Relaxed surfaces of HoVO4 (I41/amd)

Miller indices refer to the conventional cell with roughly a = 7.1 Å, c = 6.3 Å. A slab's termination, or an adsorbate's site, needn't be the most stable one. Unless it was free, the lattice is the bulk crystal's, which may come from another functional.

A (100) slab (6 Ho, 24 O and 6 V atoms), relaxed in r2SCAN+rVV10:
36
Lattice="6.2393 0 0 0 7.0634 0 0 0 25.0202" pbc="T T F"
O 0.395 1.766 7.724
O 5.845 5.298 7.724
O 4.334 0.465 8.865
V 5.479 1.766 8.912
O 4.334 3.066 8.865
O 1.906 3.997 8.865
V 0.761 5.298 8.912
O 1.906 6.598 8.865
Ho 2.31 1.766 9.045
Ho 3.93 5.298 9.045
O 0.287 1.766 10.292
O 5.952 5.298 10.292
O 2.795 1.766 11.205
O 3.445 5.298 11.205
O 4.977 0.455 12.51
Ho 0.756 1.766 12.51
V 3.895 1.766 12.51
O 4.977 3.076 12.51
O 1.262 3.987 12.51
V 2.344 5.298 12.51
Ho 5.484 5.298 12.51
O 1.262 6.608 12.51
O 2.795 1.766 13.815
O 3.445 5.298 13.815
O 0.287 1.766 14.728
O 5.952 5.298 14.728
Ho 2.31 1.766 15.975
Ho 3.93 5.298 15.975
V 5.479 1.766 16.108
V 0.761 5.298 16.108
O 4.334 0.465 16.156
O 4.334 3.066 16.156
O 1.906 3.997 16.156
O 1.906 6.598 16.156
O 0.395 1.766 17.296
O 5.845 5.298 17.296

A (310) slab (10 Ho, 40 O and 10 V atoms), relaxed in r2SCAN+rVV10:
60
Lattice="6.2393 0 0 -3.1197 11.1681 0 0 0 27.8739" pbc="T T F"
O 2.625 10.37 7.707
O 2.008 0.504 8.382
O 3.475 6.806 8.844
V -2.358 10.616 8.814
Ho 0.763 10.511 9.024
O -1.3 9.277 9.217
O 1.169 8.416 9.506
O 2.714 3.471 9.971
V 2.34 7.208 9.973
Ho -0.842 7.262 10.096
O 2.831 11.076 10.141
O 1.201 5.965 10.349
O -1.224 5.085 10.605
O 3.44 0.107 11.04
V 3.872 3.877 11.085
Ho 0.799 3.93 11.216
O 3.384 7.643 11.277
O 5.027 2.636 11.456
O 1.265 1.802 11.884
O -0.34 7.957 12.136
Ho 5.471 0.567 12.23
V 2.341 0.547 12.28
O 2.838 4.34 12.388
O -1.877 10.482 12.701
O 1.848 9.608 12.955
O 0.325 4.622 13.256
V 0.769 8.368 13.372
Ho 3.868 8.379 13.377
O 3.434 0.965 13.51
O 1.854 7.128 13.788
O 4.386 6.274 14.086
O -0.314 1.269 14.364
V -0.769 5.034 14.502
Ho 2.372 5.023 14.497
O -0.325 8.779 14.618
O 4.392 3.794 14.919
O 1.877 2.92 15.173
O 3.402 9.062 15.486
V 0.779 1.686 15.594
Ho 3.888 1.667 15.644
O 0.34 5.445 15.738
O 1.854 0.432 15.99
O 1.212 10.766 16.418
O 2.855 5.759 16.597
Ho -0.799 9.472 16.657
O -0.321 2.127 16.834
V 2.367 9.525 16.789
O 1.224 8.317 17.269
O -1.201 7.437 17.525
O 3.408 2.326 17.733
Ho 0.842 6.14 17.778
V 3.9 6.194 17.901
O -2.714 9.931 17.903
O -1.169 4.986 18.368
O 1.3 4.124 18.657
Ho -0.763 2.891 18.85
O 2.765 6.596 19.029
V 2.358 2.786 19.06
O 1.111 1.729 19.492
O 3.614 3.032 20.167
